Relaxed structures: Pbca PdSe2(001) on F-43m CdSe(110)

3 cells of PdSe2(001) on 4 of CdSe(110), with [010] along [001]; the film is strained by +3.6% and −0.3% in the plane and −2.8% along its normal. The learned potential PET-MAD placed the film on the substrate, for up to three pairs of terminations. DFT then relaxed up to 6 Å on each side of the interface, with the rest of the substrate held and the rest of the film rigid, and the same atoms of each slab alone.

The interface (44 Cd, 36 Pd and 116 Se atoms), relaxed in r2SCAN+rVV10:
196
Lattice="0 6.1109 0 -17.2843 0 0 0 0 60.48" pbc="T T F"
Se -15.118 1.693 7.902
Se -10.797 1.693 7.902
Se -6.476 1.693 7.902
Se -2.155 1.693 7.902
Cd -17.279 0.479 8.634
Cd -12.958 0.479 8.634
Cd -8.637 0.479 8.634
Cd -4.316 0.479 8.634
Cd -15.119 3.071 10.127
Cd -10.798 3.071 10.127
Cd -6.477 3.071 10.127
Cd -2.156 3.071 10.127
Se -17.281 4.598 10.296
Se -12.96 4.598 10.296
Se -8.639 4.598 10.296
Se -4.318 4.598 10.296
Se -15.119 1.574 12.364
Se -10.798 1.574 12.364
Se -6.477 1.574 12.364
Se -2.156 1.574 12.364
Cd -17.279 0.041 12.453
Cd -12.958 0.041 12.453
Cd -8.637 0.041 12.453
Cd -4.316 0.041 12.453
Cd -15.124 3.055 14.559
Cd -10.803 3.055 14.559
Cd -6.482 3.055 14.559
Cd -2.16 3.055 14.559
Se -12.963 4.583 14.559
Se -8.642 4.583 14.559
Se -4.321 4.583 14.559
Se 0 4.583 14.559
Cd -12.963 0 16.719
Cd -8.642 0 16.719
Cd -4.321 0 16.719
Cd 0 0 16.719
Se -15.124 1.528 16.719
Se -10.803 1.528 16.719
Se -6.482 1.528 16.719
Se -2.16 1.528 16.719
Cd -15.124 3.055 18.88
Cd -10.803 3.055 18.88
Cd -6.482 3.055 18.88
Cd -2.16 3.055 18.88
Se -12.963 4.583 18.88
Se -8.642 4.583 18.88
Se -4.321 4.583 18.88
Se 0 4.583 18.88
Cd -12.963 0 21.04
Cd -8.642 0 21.04
Cd -4.321 0 21.04
Cd 0 0 21.04
Se -15.124 1.528 21.04
Se -10.803 1.528 21.04
Se -6.482 1.528 21.04
Se -2.16 1.528 21.04
Cd -15.124 3.055 23.201
Cd -10.803 3.055 23.201
Cd -6.482 3.055 23.201
Cd -2.16 3.055 23.201
Se -12.963 4.583 23.201
Se -8.642 4.583 23.201
Se -4.321 4.583 23.201
Se 0 4.583 23.201
Cd -12.991 0.033 25.325
Cd -8.668 0.043 25.306
Cd -4.282 0.01 25.344
Se -6.473 1.507 25.327
Se -2.133 1.54 25.367
Se -15.145 1.565 25.394
Se -10.828 1.567 25.381
Cd -17.279 6.087 25.378
Se -4.284 4.493 27.439
Se -8.651 4.585 27.443
Cd -10.858 3.135 27.539
Cd -6.48 3.058 27.471
Se -13.013 4.66 27.525
Cd -2.125 2.946 27.631
Cd -15.156 3.06 27.605
Se -0.025 4.592 27.575
Cd -8.718 0.419 29.15
Cd -4.362 0.162 29.317
Cd -12.977 0.5 29.257
Cd -17.192 0.31 29.461
Se -6.48 1.595 29.629
Se -2.213 1.485 29.788
Se -10.79 1.789 29.782
Se -15.112 1.793 29.892
Se -12.593 2.725 32.447
Se -6.961 2.762 32.441
Se -5.309 5.73 32.403
Se -16.875 5.725 32.497
Se -11.018 5.717 32.511
Se -1.121 2.74 32.558
Pd -13.25 0.404 33.147
Pd -7.518 0.419 33.181
Pd -1.784 0.416 33.244
Pd -16.177 3.452 33.231
Pd -4.69 3.454 33.151
Pd -10.407 3.453 33.293
Se -15.507 1.136 33.78
Se -4.055 1.143 33.786
Se -13.91 4.205 33.819
Se -9.75 1.134 33.875
Se -2.463 4.222 33.889
Se -8.158 4.235 33.952
Se -12.659 1.159 36.205
Se -6.892 1.158 36.208
Se -1.133 1.158 36.204
Se -16.822 4.213 36.207
Se -11.067 4.211 36.212
Se -5.3 4.214 36.211
Pd -16.18 0.414 36.897
Pd -10.419 0.414 36.897
Pd -4.658 0.414 36.897
Pd -13.301 3.472 36.893
Pd -7.539 3.472 36.893
Pd -1.778 3.472 36.893
Se -15.547 2.726 37.589
Se -9.785 2.726 37.589
Se -4.024 2.726 37.589
Se -13.934 5.782 37.587
Se -8.173 5.782 37.587
Se -2.411 5.782 37.587
Se -12.665 2.723 39.967
Se -6.903 2.723 39.967
Se -1.142 2.723 39.967
Se -16.818 5.785 39.97
Se -11.057 5.785 39.97
Se -5.295 5.785 39.97
Pd -13.3 0.415 40.666
Pd -7.539 0.415 40.666
Pd -1.777 0.415 40.666
Pd -16.183 3.473 40.66
Pd -10.422 3.473 40.66
Pd -4.66 3.473 40.66
Se -13.935 4.212 41.35
Se -8.174 4.212 41.35
Se -2.412 4.212 41.35
Se -15.548 1.163 41.354
Se -9.786 1.163 41.354
Se -4.025 1.163 41.354
Se -12.664 1.16 43.734
Se -6.902 1.16 43.734
Se -1.141 1.16 43.734
Se -16.816 4.215 43.734
Se -11.055 4.215 43.734
Se -5.293 4.215 43.734
Pd -16.18 0.414 44.427
Pd -10.419 0.414 44.427
Pd -4.658 0.414 44.427
Pd -13.301 3.472 44.423
Pd -7.539 3.472 44.423
Pd -1.778 3.472 44.423
Se -15.547 2.726 45.119
Se -9.785 2.726 45.119
Se -4.024 2.726 45.119
Se -13.934 5.782 45.117
Se -8.173 5.782 45.117
Se -2.411 5.782 45.117
Se -12.665 2.723 47.497
Se -6.903 2.723 47.497
Se -1.142 2.723 47.497
Se -16.818 5.785 47.5
Se -11.057 5.785 47.5
Se -5.295 5.785 47.5
Pd -13.3 0.415 48.196
Pd -7.539 0.415 48.196
Pd -1.777 0.415 48.196
Pd -16.183 3.473 48.19
Pd -10.422 3.473 48.19
Pd -4.66 3.473 48.19
Se -15.543 1.153 48.86
Se -9.782 1.153 48.86
Se -4.021 1.153 48.86
Se -13.94 4.203 48.857
Se -8.178 4.203 48.857
Se -2.417 4.203 48.857
Se -12.658 1.117 51.233
Se -6.896 1.117 51.233
Se -1.135 1.117 51.233
Se -16.813 4.172 51.231
Se -11.051 4.172 51.231
Se -5.29 4.172 51.231
Pd -16.152 0.389 51.853
Pd -10.39 0.389 51.853
Pd -4.629 0.389 51.853
Pd -13.321 3.446 51.85
Pd -7.559 3.446 51.85
Pd -1.798 3.446 51.85
Se -15.539 2.691 52.609
Se -9.777 2.691 52.609
Se -4.016 2.691 52.609
Se -13.932 5.747 52.608
Se -8.171 5.747 52.608
Se -2.41 5.747 52.608

The strained slab of Pbca PdSe2(001) alone (36 Pd and 72 Se atoms), relaxed in r2SCAN+rVV10:
108
Lattice="0 6.1109 0 -17.2843 0 0 0 0 33.6" pbc="T T F"
Se -12.65 2.702 6.726
Se -6.888 2.702 6.726
Se -1.127 2.702 6.726
Se -16.835 5.757 6.727
Se -11.073 5.757 6.727
Se -5.312 5.757 6.727
Pd -13.282 0.409 7.478
Pd -7.521 0.409 7.478
Pd -1.759 0.409 7.478
Pd -16.202 3.464 7.479
Pd -10.441 3.464 7.479
Pd -4.68 3.464 7.479
Se -15.544 1.145 8.094
Se -9.782 1.145 8.094
Se -4.021 1.145 8.094
Se -13.941 4.201 8.093
Se -8.18 4.201 8.093
Se -2.418 4.201 8.093
Se -12.661 1.172 10.469
Se -6.9 1.172 10.469
Se -1.138 1.172 10.469
Se -16.829 4.227 10.469
Se -11.068 4.227 10.469
Se -5.306 4.227 10.469
Pd -13.306 3.487 11.15
Pd -7.545 3.487 11.15
Pd -1.783 3.487 11.15
Pd -16.186 0.428 11.154
Pd -10.424 0.428 11.154
Pd -4.663 0.428 11.154
Se -15.552 2.741 11.846
Se -9.79 2.741 11.846
Se -4.029 2.741 11.846
Se -13.939 5.796 11.844
Se -8.178 5.796 11.844
Se -2.416 5.796 11.844
Se -12.67 2.738 14.224
Se -6.908 2.738 14.224
Se -1.147 2.738 14.224
Se -16.824 5.799 14.227
Se -11.062 5.799 14.227
Se -5.301 5.799 14.227
Pd -13.306 0.429 14.923
Pd -7.544 0.429 14.923
Pd -1.783 0.429 14.923
Pd -16.188 3.487 14.917
Pd -10.427 3.487 14.917
Pd -4.665 3.487 14.917
Se -15.553 1.177 15.611
Se -9.791 1.177 15.611
Se -4.03 1.177 15.611
Se -13.94 4.227 15.607
Se -8.179 4.227 15.607
Se -2.417 4.227 15.607
Se -12.669 1.174 17.991
Se -6.908 1.174 17.991
Se -1.146 1.174 17.991
Se -16.822 4.23 17.991
Se -11.06 4.23 17.991
Se -5.299 4.23 17.991
Pd -16.186 0.428 18.684
Pd -10.424 0.428 18.684
Pd -4.663 0.428 18.684
Pd -13.306 3.487 18.68
Pd -7.545 3.487 18.68
Pd -1.783 3.487 18.68
Se -15.552 2.741 19.376
Se -9.79 2.741 19.376
Se -4.029 2.741 19.376
Se -13.939 5.796 19.374
Se -8.178 5.796 19.374
Se -2.416 5.796 19.374
Se -12.67 2.738 21.754
Se -6.908 2.738 21.754
Se -1.147 2.738 21.754
Se -16.824 5.799 21.757
Se -11.062 5.799 21.757
Se -5.301 5.799 21.757
Pd -16.188 3.487 22.447
Pd -10.427 3.487 22.447
Pd -4.665 3.487 22.447
Pd -13.306 0.429 22.453
Pd -7.544 0.429 22.453
Pd -1.783 0.429 22.453
Se -15.549 1.167 23.117
Se -9.787 1.167 23.117
Se -4.026 1.167 23.117
Se -13.945 4.217 23.114
Se -8.184 4.217 23.114
Se -2.422 4.217 23.114
Se -12.663 1.131 25.49
Se -6.902 1.131 25.49
Se -1.14 1.131 25.49
Se -16.818 4.186 25.489
Se -11.056 4.186 25.489
Se -5.295 4.186 25.489
Pd -16.157 0.403 26.11
Pd -10.396 0.403 26.11
Pd -4.634 0.403 26.11
Pd -13.326 3.46 26.107
Pd -7.565 3.46 26.107
Pd -1.803 3.46 26.107
Se -15.544 2.705 26.866
Se -9.782 2.705 26.866
Se -4.021 2.705 26.866
Se -13.938 5.762 26.865
Se -8.176 5.762 26.865
Se -2.415 5.762 26.865
